Relaxed structures from a DFT study of a Si dangling bond (backed by two Si and one O) near the interface of Al2O3 on Si(001)

They can include metastable forms and reference structures, such as a clean host or a free molecule. Learned potentials proposed many of the starting structures, and made any amorphous part.

A reaction's end (Al54H5O94Si104, net moment 1 μB), relaxed in r2SCAN under constraints:
257
Lattice="10.8885 0 0 0 10.8885 0 0.0498 0.3116 31.9149" pbc="T T T"
O 1.462 4.247 0.015
O 4.041 7.088 0.102
Si 0.243 5.292 0.52
Si 5.112 5.916 0.531
Si 6.007 10.426 0.493
Si 8.369 2.573 0.552
Si 7.74 8.76 0.635
Si 10.697 0.43 0.685
Si 2.569 3.189 0.687
Si 3.047 8.249 0.708
Si 6.869 1.331 1.844
Si 1.388 6.958 1.803
Si 6.812 6.969 1.836
Si 1.438 1.548 1.95
Si 9.574 4.159 1.871
Si 9.496 9.689 1.885
Si 4.11 4.337 1.98
Si 4.315 9.674 1.996
Si 2.849 0.155 3.23
Si 5.521 2.836 3.152
Si 8.215 5.587 3.159
Si 0.042 8.309 3.173
Si 0.016 2.852 3.32
Si 2.714 5.657 3.309
Si 8.212 0.132 3.35
Si 5.549 8.266 3.37
Si 6.867 4.213 4.541
Si 1.427 9.671 4.549
Si 4.164 1.534 4.599
Si 1.391 4.244 4.643
Si 9.567 6.952 4.562
Si 9.575 1.497 4.682
Si 4.114 6.956 4.672
Si 6.887 9.637 4.708
Si 5.505 5.558 5.946
Si 0.082 0.122 5.964
Si 5.499 0.156 5.991
Si 2.781 2.873 5.967
Si 8.205 2.888 5.98
Si 0.031 5.61 5.974
Si 2.759 8.335 5.981
Si 8.255 8.279 6.014
Si 1.425 1.495 7.333
Si 4.149 4.224 7.323
Si 9.572 4.241 7.343
Si 6.858 6.916 7.338
Si 1.411 6.963 7.342
Si 4.124 9.681 7.347
Si 9.62 9.663 7.341
Si 6.863 1.516 7.355
Si 2.768 0.139 8.714
Si 8.251 0.141 8.69
Si 0.05 2.858 8.688
Si 5.491 2.88 8.699
Si 2.796 5.589 8.678
Si 8.22 5.584 8.717
Si 0.068 8.322 8.714
Si 5.497 8.301 8.688
Si 4.138 1.506 10.04
Si 1.429 4.224 10.027
Si 6.884 9.66 10.038
Si 9.588 1.501 10.088
Si 6.862 4.222 10.072
Si 4.149 6.937 10.07
Si 9.58 6.976 10.054
Si 1.408 9.672 10.097
Si 5.542 0.172 11.359
Si 2.762 2.84 11.394
Si 8.193 2.848 11.439
Si 0.075 5.61 11.354
Si 5.551 5.608 11.44
Si 2.775 8.291 11.422
Si 8.22 8.309 11.441
Si 0.044 0.137 11.477
Si 4.184 4.173 12.697
Si 9.583 4.276 12.684
Si 4.194 9.693 12.668
Si 1.421 1.507 12.82
Si 6.846 1.471 12.838
Si 1.394 6.929 12.783
Si 6.915 6.95 12.866
Si 9.531 9.676 12.851
Si 10.856 2.923 14.04
Si 2.824 5.505 13.996
Si 5.538 8.417 14.094
Si 2.878 10.987 14.061
Si 5.469 2.844 14.164
Si 8.314 5.564 14.195
Si 10.89 8.274 14.16
Si 8.158 11.024 14.281
Si 4.112 6.998 15.244
Si 1.439 4.181 15.352
Si 1.454 9.663 15.364
Si 9.524 1.634 15.519
Si 6.946 4.117 15.49
Si 4.104 1.479 15.565
Si 9.596 6.946 15.675
Si 6.759 9.677 15.725
Si 5.902 5.992 16.256
Si 0.489 0.595 16.401
Si 2.16 2.285 16.563
Si 2.656 8.14 16.632
Si 0.51 5.803 16.732
Si 8.016 2.678 17.049
Si 7.967 8.095 17.028
Si 5.591 0.441 17.097
O 1.591 6.985 17.194
O 6.823 6.869 17.306
O 4.391 4.463 17.378
O 6.976 1.379 17.535
H 3.526 4.862 17.552
H 0.159 0.301 17.831
O 3.583 8.723 17.808
O 2.162 2.381 18.233
O 0.397 5.039 18.182
H 4.807 4.472 18.297
O 8.495 8.73 18.41
O 8.367 3.32 18.472
O 5.185 0.391 18.746
Al 1.001 3.634 19.233
Al 1.595 0.863 19.256
O 1.504 10.035 19.299
Al 7.006 0.891 19.417
Al 3.713 8.279 19.466
O 8.769 0.603 19.614
O 2.445 4.686 19.6
O 5.428 7.635 19.616
O 0.324 2.048 19.69
O 5.265 4.796 19.733
Al 1.117 6.067 19.722
O 7.899 5.582 19.859
Al 8.636 9.622 19.938
Al 6.247 6.162 20.037
O 2.232 7.475 20.012
Al 7.742 3.745 20.14
O 10.667 7.231 20.078
O 6.587 2.346 20.282
O 6.907 10.166 20.329
Al 4.399 0.227 20.414
Al 0.849 8.792 20.363
O 2.86 1.077 20.509
O 0.197 4.712 20.54
Al 9.837 1.561 20.643
Al 3.828 4.465 20.621
Al 9.124 6.599 20.706
O 4.261 9.418 20.709
O 10.16 9.637 20.816
Al 6.002 8.738 20.966
O 8.077 8.083 21.087
O 9.102 3.103 21.191
O 4.12 3.054 21.627
O 6.099 6.577 21.789
O 5.243 0.747 21.892
Al 2.75 1.959 22.043
Al 5.851 2.513 22.048
O 6.932 4.056 22.039
O 3.389 5.525 22.035
O 10.618 0.921 22.066
O 1.37 9.218 22.126
Al 10.476 4.401 22.154
O 9.084 5.659 22.237
O 1.486 3.199 22.318
Al 10.628 10.026 22.53
O 6.207 9.135 22.732
Al 4.66 6.471 22.776
O 7.372 1.669 22.888
Al 8.2 8.434 22.883
Al 6.669 10.934 22.889
Al 8.33 3.117 22.984
Al 2.163 4.674 23.01
O 0.709 5.623 23.065
Al 7.224 5.564 23.095
O 9.99 8.303 23.19
O 8.348 10.209 23.243
O 2.145 0.966 23.35
O 3.982 7.963 23.276
Al 2.429 8.772 23.415
O 10.071 3.154 23.484
Al 0.381 1.761 23.576
O 5.301 2.731 23.96
O 5.484 5.562 24.003
Al 10.898 6.999 23.966
O 7.645 7.142 23.955
O 7.943 4.34 24.312
Al 4.983 9.192 24.273
O 10.725 10.828 24.262
O 2.987 4.097 24.425
O 5.752 10.836 24.491
O 1.466 7.852 24.589
Al 4.748 4.193 24.716
O 3.22 9.807 24.672
Al 9.107 10.481 24.842
Al 2.177 0.455 25.099
Al 5.091 1.427 25.089
O 1.035 2.041 25.347
O 10.242 6.156 25.367
Al 8.864 5.054 25.597
Al 7.386 7.67 25.646
O 5.7 8.294 25.645
O 3.464 1.586 25.716
O 8.536 9.042 25.701
Al 2.309 3.164 25.877
O 8.549 0.611 26.187
Al 1.981 8.42 26.227
O 7.709 6.089 26.443
O 1.454 10.208 26.432
O 4.476 4.334 26.491
O 1.843 4.924 26.524
O 5.882 2.023 26.566
O 9.865 4.216 26.816
O 3.461 7.434 26.765
Al 0.275 5.729 26.922
Al 3.377 5.697 27.074
Al 7.354 1.369 27.188
O 0.787 7.507 27.197
Al 5.18 8.106 27.42
Al 8.22 9.744 27.369
Al 4.718 2.855 27.681
O 7.242 8.278 27.683
Al 0.41 10.855 27.734
O 2.717 2.899 27.755
O 9.936 9.715 27.949
Al 9.674 2.97 28.002
O 7.962 2.642 28.189
Al 7.607 6.577 28.172
O 7.046 10.88 28.217
O 10.611 1.508 28.34
O 5.644 6.533 28.259
O 4.675 9.421 28.38
O 9.43 6.873 28.53
Al 10.629 8.125 28.493
O 0.517 5.21 28.684
O 4.422 1.345 28.769
Al 1.903 4.185 28.931
O 3.307 5.276 28.859
O 1.794 10.928 28.928
Al 2.693 1.532 28.956
O 5.593 3.769 28.958
Al 5.447 10.747 29.124
O 7.954 5.214 29.295
Al 4.997 5.394 29.422
Al 7.274 3.629 29.539
Al 9.808 5.398 29.623
O 9.908 3.506 29.689
O 1.639 2.67 29.918
O 0.557 8.572 29.892
Al 10.838 2.057 30.192
Al 1.401 9.931 30.377
O 5.705 10.919 30.838
O 0.39 0.412 31.033
O 5.534 5.549 31.033
O 7.536 3.153 31.158
O 10.296 6.012 31.164
H 8.21 8.698 31.163
H 3.441 2.884 31.522
O 2.635 9.607 31.486
O 9.786 1.974 31.882

A reaction's end (Al54H5O94Si104, net moment 1 μB), relaxed in r2SCAN:
257
Lattice="10.8885 0 0 0 10.8885 0 0.0498 0.3116 31.9149" pbc="T T T"
O 1.457 4.246 0.022
O 4.041 7.092 0.101
Si 8.369 2.578 0.548
Si 0.24 5.294 0.519
Si 5.111 5.919 0.528
Si 6.006 10.428 0.49
Si 7.74 8.762 0.633
Si 10.697 0.436 0.68
Si 2.567 3.19 0.686
Si 3.046 8.252 0.708
Si 6.869 1.335 1.839
Si 1.387 6.959 1.801
Si 6.811 6.971 1.834
Si 1.437 1.549 1.949
Si 9.571 4.163 1.87
Si 9.497 9.693 1.88
Si 4.11 4.339 1.977
Si 4.316 9.676 1.995
Si 5.521 2.839 3.149
Si 2.849 0.156 3.228
Si 8.214 5.59 3.158
Si 0.042 8.313 3.169
Si 8.213 0.136 3.346
Si 0.015 2.855 3.317
Si 2.715 5.66 3.307
Si 5.549 8.267 3.369
Si 6.867 4.216 4.541
Si 1.427 9.673 4.547
Si 4.164 1.537 4.595
Si 1.392 4.246 4.639
Si 9.568 6.957 4.559
Si 9.575 1.499 4.68
Si 4.115 6.957 4.671
Si 6.889 9.641 4.704
Si 5.504 5.56 5.948
Si 0.083 0.125 5.962
Si 5.5 0.159 5.987
Si 2.782 2.875 5.963
Si 8.205 2.89 5.978
Si 0.032 5.613 5.97
Si 2.759 8.338 5.979
Si 8.258 8.284 6.01
Si 1.427 1.498 7.33
Si 4.147 4.222 7.324
Si 9.573 4.245 7.339
Si 6.863 6.922 7.333
Si 1.412 6.964 7.34
Si 4.126 9.684 7.343
Si 9.622 9.666 7.341
Si 6.863 1.519 7.353
Si 2.771 0.142 8.71
Si 8.251 0.145 8.689
Si 0.051 2.863 8.683
Si 5.492 2.879 8.702
Si 2.795 5.589 8.678
Si 8.224 5.59 8.714
Si 0.071 8.322 8.713
Si 5.502 8.306 8.683
Si 4.139 1.504 10.046
Si 1.426 4.226 10.03
Si 6.883 9.667 10.04
Si 9.587 1.509 10.083
Si 6.862 4.23 10.066
Si 4.158 6.936 10.061
Si 9.586 6.978 10.057
Si 1.416 9.671 10.093
Si 5.54 0.169 11.379
Si 2.768 2.848 11.396
Si 8.193 2.862 11.436
Si 0.072 5.609 11.372
Si 5.552 5.61 11.447
Si 2.791 8.288 11.416
Si 8.223 8.315 11.44
Si 0.048 0.141 11.465
Si 4.186 4.178 12.711
Si 9.56 4.291 12.708
Si 4.211 9.66 12.691
Si 1.425 1.508 12.808
Si 6.842 1.5 12.838
Si 1.423 6.924 12.78
Si 9.537 9.684 12.839
Si 6.919 6.96 12.867
Si 10.854 2.93 14.049
Si 2.855 5.517 14.039
Si 0.026 8.278 14.13
Si 5.543 8.392 14.147
Si 2.88 10.976 14.058
Si 5.476 2.877 14.196
Si 8.298 5.574 14.235
Si 8.165 0.16 14.255
Si 4.19 6.926 15.345
Si 1.447 4.176 15.355
Si 1.454 9.658 15.359
Si 9.518 1.643 15.515
Si 4.099 1.471 15.552
Si 6.863 4.217 15.57
Si 9.641 6.973 15.651
Si 6.792 9.716 15.707
Si 0.473 0.585 16.409
Si 2.163 2.271 16.563
Si 2.676 8.126 16.626
Si 0.518 5.801 16.738
Si 5.787 5.929 16.74
Si 7.994 2.721 17.043
Si 8.072 8.191 16.994
Si 5.594 0.449 17.088
O 1.591 6.988 17.191
O 6.971 6.988 17.24
O 4.179 4.07 17.37
O 6.968 1.402 17.522
H 0.143 0.301 17.837
H 3.424 4.474 17.836
O 3.564 8.754 17.809
H 4.805 4.022 18.123
O 2.126 2.346 18.23
O 0.388 5.036 18.189
O 8.597 8.819 18.381
O 8.357 3.331 18.478
O 5.184 0.396 18.733
Al 0.999 3.622 19.237
Al 1.583 0.852 19.277
O 1.483 10.028 19.297
Al 7.006 0.899 19.407
Al 3.717 8.272 19.454
O 8.767 0.627 19.627
O 2.464 4.669 19.557
O 5.431 7.632 19.576
O 0.321 2.047 19.712
O 5.285 4.74 19.742
Al 1.122 6.063 19.719
O 7.886 5.598 19.847
Al 8.649 9.657 19.933
Al 6.216 6.143 19.994
O 2.232 7.468 20.005
Al 7.709 3.762 20.139
O 10.662 7.219 20.08
O 6.581 2.34 20.284
O 6.902 10.166 20.303
Al 4.412 0.208 20.406
Al 0.841 8.784 20.364
O 2.87 1.059 20.505
Al 3.835 4.449 20.605
O 0.252 4.695 20.564
Al 9.825 1.585 20.659
Al 9.096 6.628 20.689
O 4.273 9.401 20.702
O 10.16 9.639 20.826
Al 6.023 8.713 20.953
O 8.065 8.106 21.075
O 9.091 3.133 21.186
O 4.116 3.047 21.626
O 6.079 6.599 21.755
O 5.234 0.744 21.892
Al 5.846 2.512 22.043
O 6.922 4.062 22.036
O 3.369 5.513 22.013
O 10.606 0.93 22.075
Al 2.781 1.923 22.051
Al 10.434 4.432 22.146
O 1.37 9.21 22.121
O 9.066 5.686 22.217
O 1.5 3.142 22.364
Al 10.637 10.032 22.535
Al 4.641 6.47 22.745
O 6.213 9.138 22.724
O 7.365 1.673 22.883
Al 8.196 8.448 22.88
Al 6.664 10.935 22.892
Al 8.317 3.124 22.984
Al 2.15 4.656 23
O 0.697 5.612 23.064
Al 7.211 5.577 23.082
O 9.984 8.304 23.186
O 2.163 0.919 23.341
O 3.979 7.966 23.263
O 8.346 10.22 23.252
Al 2.425 8.77 23.414
Al 0.41 1.806 23.54
O 10.061 3.176 23.47
O 7.637 7.15 23.945
O 5.294 2.732 23.958
O 5.474 5.568 23.974
Al 10.895 7 23.96
O 7.935 4.354 24.305
Al 4.98 9.184 24.27
O 10.746 10.813 24.264
O 2.987 4.117 24.425
O 5.734 10.834 24.485
O 1.463 7.843 24.582
Al 4.749 4.202 24.705
O 3.208 9.776 24.705
Al 9.124 10.481 24.843
Al 2.154 0.447 25.093
Al 5.078 1.427 25.085
O 1.036 2.057 25.315
O 10.24 6.161 25.364
Al 8.862 5.058 25.592
Al 7.389 7.675 25.638
O 5.704 8.294 25.642
O 3.451 1.58 25.706
O 8.542 9.042 25.701
Al 2.312 3.165 25.865
O 8.552 0.611 26.185
Al 1.995 8.433 26.21
O 7.708 6.095 26.439
O 1.444 10.217 26.438
O 4.485 4.34 26.483
O 1.844 4.921 26.534
O 5.877 2.019 26.56
O 9.864 4.219 26.81
O 3.467 7.436 26.759
Al 0.276 5.74 26.916
Al 3.383 5.702 27.066
Al 7.353 1.37 27.181
O 0.795 7.516 27.187
Al 5.183 8.109 27.417
Al 8.221 9.747 27.367
O 2.725 2.898 27.743
Al 4.722 2.861 27.676
O 7.242 8.284 27.683
Al 0.408 10.857 27.741
Al 9.671 2.975 27.996
O 9.934 9.719 27.954
O 7.96 2.646 28.181
Al 7.609 6.583 28.168
O 7.046 10.884 28.214
O 10.613 1.514 28.335
O 5.647 6.537 28.257
O 4.676 9.424 28.378
O 9.434 6.879 28.523
Al 10.636 8.128 28.486
O 0.515 5.219 28.679
O 4.425 1.35 28.769
O 3.311 5.279 28.85
Al 1.904 4.191 28.901
O 1.796 10.935 28.93
Al 2.696 1.538 28.951
O 5.596 3.773 28.954
Al 5.448 10.751 29.12
O 7.956 5.22 29.291
Al 4.998 5.398 29.417
Al 7.277 3.634 29.533
Al 9.809 5.404 29.618
O 9.905 3.511 29.683
O 1.641 2.682 29.904
O 0.562 8.577 29.886
Al 10.843 2.067 30.184
Al 1.403 9.936 30.375
O 5.705 10.919 30.836
O 0.392 0.421 31.029
O 5.532 5.552 31.03
O 7.536 3.158 31.154
O 10.295 6.014 31.162
H 8.21 8.699 31.162
H 3.437 2.884 31.521
O 2.631 9.613 31.491
O 9.787 1.982 31.88

A reaction's end (Al54H5O94Si104, net moment 1 μB), relaxed in r2SCAN:
257
Lattice="10.8885 0 0 0 10.8885 0 0.0498 0.3116 31.9149" pbc="T T T"
O 1.472 4.241 0.012
O 4.049 7.079 0.103
Si 0.249 5.28 0.521
Si 5.119 5.905 0.532
Si 6.013 10.414 0.496
Si 8.372 2.561 0.555
Si 7.748 8.749 0.635
Si 10.702 0.417 0.687
Si 2.577 3.18 0.682
Si 3.053 8.24 0.706
Si 6.876 1.318 1.848
Si 1.396 6.946 1.802
Si 6.822 6.957 1.834
Si 1.446 1.537 1.946
Si 9.583 4.145 1.871
Si 9.503 9.676 1.887
Si 4.118 4.325 1.98
Si 4.322 9.661 1.997
Si 2.858 0.145 3.228
Si 5.53 2.825 3.152
Si 8.227 5.575 3.156
Si 0.051 8.298 3.173
Si 0.027 2.84 3.32
Si 2.724 5.646 3.309
Si 8.221 0.119 3.353
Si 5.559 8.252 3.369
Si 6.881 4.2 4.538
Si 1.438 9.66 4.546
Si 4.174 1.522 4.598
Si 1.403 4.231 4.643
Si 9.579 6.939 4.561
Si 9.588 1.484 4.682
Si 4.127 6.941 4.673
Si 6.898 9.623 4.709
Si 5.521 5.543 5.943
Si 0.097 0.11 5.963
Si 5.51 0.144 5.99
Si 2.794 2.861 5.968
Si 8.218 2.876 5.978
Si 0.044 5.598 5.974
Si 2.772 8.326 5.978
Si 8.269 8.265 6.014
Si 1.441 1.481 7.334
Si 4.168 4.208 7.32
Si 9.586 4.229 7.342
Si 6.873 6.899 7.337
Si 1.426 6.952 7.339
Si 9.637 9.649 7.338
Si 4.136 9.669 7.346
Si 6.877 1.504 7.353
Si 2.783 0.126 8.718
Si 8.267 0.128 8.684
Si 0.067 2.847 8.685
Si 5.507 2.863 8.703
Si 2.82 5.582 8.668
Si 8.237 5.569 8.72
Si 0.086 8.311 8.714
Si 5.51 8.285 8.682
Si 4.156 1.488 10.049
Si 1.46 4.215 10.012
Si 6.9 9.641 10.026
Si 9.605 1.486 10.081
Si 6.878 4.206 10.075
Si 4.165 6.926 10.073
Si 9.602 6.964 10.054
Si 1.426 9.658 10.104
Si 0.115 5.601 11.345
Si 5.559 0.136 11.363
Si 2.784 2.839 11.393
Si 8.21 2.825 11.437
Si 5.565 5.597 11.445
Si 2.795 8.277 11.438
Si 8.239 8.304 11.437
Si 0.06 0.127 11.479
Si 9.62 4.262 12.649
Si 4.209 4.161 12.709
Si 4.217 9.664 12.699
Si 6.866 1.433 12.834
Si 1.44 1.506 12.811
Si 1.412 6.922 12.802
Si 6.943 6.938 12.857
Si 9.544 9.669 12.851
Si 10.868 2.919 14.046
Si 2.839 5.479 14.024
Si 5.504 2.82 14.148
Si 8.384 5.552 14.142
Si 5.589 8.403 14.129
Si 2.899 11 14.063
Si 10.892 8.271 14.164
Si 8.178 11.003 14.3
Si 4.14 6.987 15.24
Si 1.435 9.707 15.336
Si 7.022 4.106 15.388
Si 1.446 4.179 15.365
Si 9.528 1.641 15.527
Si 4.121 1.492 15.573
Si 9.599 6.93 15.671
Si 6.777 9.657 15.763
Si 0.5 0.624 16.4
Si 5.803 5.693 16.485
Si 2.18 2.306 16.586
Si 2.631 8.207 16.588
Si 0.532 5.824 16.724
H 4.378 6.836 16.766
Si 8.008 2.693 17.034
Si 7.922 7.999 17.042
Si 5.592 0.443 17.106
O 1.585 7.037 17.13
O 6.807 6.763 17.284
O 4.869 4.707 17.377
O 6.972 1.387 17.521
H 0.181 0.31 17.826
O 3.553 8.777 17.782
O 0.436 5.07 18.175
O 2.159 2.397 18.251
H 4.956 4.683 18.378
O 8.462 8.654 18.415
O 8.355 3.327 18.462
O 5.184 0.399 18.752
Al 1.585 0.875 19.262
Al 0.971 3.648 19.25
O 1.486 10.05 19.303
Al 7.005 0.881 19.419
Al 3.708 8.283 19.433
O 8.764 0.579 19.599
O 5.418 7.625 19.616
O 0.308 2.052 19.697
O 2.39 4.674 19.697
Al 1.111 6.071 19.737
O 5.249 4.805 19.822
O 7.892 5.563 19.878
Al 8.625 9.577 19.929
O 2.23 7.483 19.988
Al 7.741 3.732 20.145
Al 6.249 6.163 20.078
O 10.67 7.245 20.09
O 6.585 2.335 20.288
O 6.906 10.144 20.318
Al 4.383 0.238 20.422
Al 0.844 8.797 20.36
O 2.842 1.083 20.524
O 0.083 4.744 20.506
Al 9.824 1.531 20.646
Al 3.801 4.461 20.66
Al 9.15 6.548 20.718
O 4.246 9.423 20.686
O 10.148 9.636 20.813
Al 5.974 8.743 20.962
O 8.09 8.052 21.088
O 9.091 3.072 21.202
O 4.101 3.044 21.659
O 6.105 6.585 21.818
O 5.249 0.736 21.891
Al 2.689 1.992 22.039
O 10.6 0.905 22.079
Al 5.841 2.506 22.058
O 6.926 4.043 22.055
O 3.392 5.537 22.07
O 1.36 9.217 22.131
O 1.456 3.271 22.248
Al 10.501 4.363 22.158
O 9.081 5.631 22.266
Al 10.607 10.008 22.529
O 6.191 9.132 22.727
Al 4.668 6.471 22.801
O 7.369 1.658 22.902
Al 8.191 8.412 22.874
Al 6.665 10.927 22.891
Al 8.326 3.108 22.988
Al 2.158 4.691 23.022
Al 7.23 5.55 23.106
O 0.703 5.631 23.063
O 9.982 8.296 23.197
O 8.335 10.188 23.245
O 3.976 7.96 23.292
O 2.095 1.02 23.367
Al 2.422 8.766 23.416
O 10.07 3.128 23.504
Al 0.317 1.701 23.635
O 5.299 2.722 23.972
O 5.48 5.551 24.026
Al 10.887 6.992 23.972
O 7.639 7.135 23.965
O 7.94 4.323 24.328
Al 4.977 9.194 24.271
O 10.695 10.816 24.277
O 2.966 4.067 24.428
O 5.758 10.829 24.5
O 1.459 7.851 24.597
O 3.219 9.837 24.633
Al 4.731 4.18 24.719
Al 9.077 10.459 24.849
Al 2.182 0.452 25.106
Al 5.091 1.419 25.095
O 1.012 2.008 25.4
O 10.239 6.145 25.374
Al 8.857 5.047 25.605
Al 7.372 7.659 25.65
O 3.462 1.581 25.723
O 5.688 8.292 25.652
O 8.525 9.026 25.717
Al 2.294 3.148 25.89
O 8.536 0.595 26.196
Al 1.96 8.397 26.243
O 1.456 10.188 26.431
O 4.463 4.321 26.496
O 1.836 4.913 26.529
O 7.703 6.083 26.453
O 5.875 2.01 26.578
O 9.858 4.209 26.826
O 3.447 7.424 26.772
Al 0.266 5.712 26.928
Al 3.37 5.686 27.082
Al 7.346 1.357 27.198
O 0.77 7.49 27.21
Al 5.171 8.098 27.427
Al 8.211 9.731 27.382
Al 4.708 2.844 27.686
O 7.228 8.27 27.699
Al 0.406 10.849 27.726
O 2.709 2.889 27.766
Al 9.667 2.96 28.009
O 9.932 9.706 27.955
O 7.956 2.63 28.197
Al 7.598 6.568 28.181
O 7.039 10.869 28.229
O 10.603 1.496 28.347
O 5.63 6.52 28.261
O 4.664 9.411 28.39
O 9.416 6.868 28.549
Al 10.618 8.115 28.507
O 0.509 5.199 28.692
O 4.413 1.333 28.778
Al 1.895 4.174 28.944
O 3.298 5.265 28.867
O 1.786 10.915 28.926
Al 2.685 1.52 28.963
O 5.584 3.756 28.964
Al 5.439 10.736 29.131
O 7.945 5.201 29.301
Al 4.99 5.381 29.425
Al 7.265 3.617 29.545
Al 9.799 5.387 29.631
O 9.902 3.494 29.697
O 1.632 2.656 29.928
O 0.554 8.556 29.903
Al 10.832 2.042 30.194
Al 1.4 9.918 30.376
O 5.705 10.909 30.845
O 0.39 0.397 31.036
O 5.536 5.536 31.034
O 7.534 3.141 31.165
O 10.294 5.999 31.171
H 8.219 8.689 31.163
H 3.45 2.878 31.517
O 2.638 9.597 31.484
O 9.786 1.959 31.886
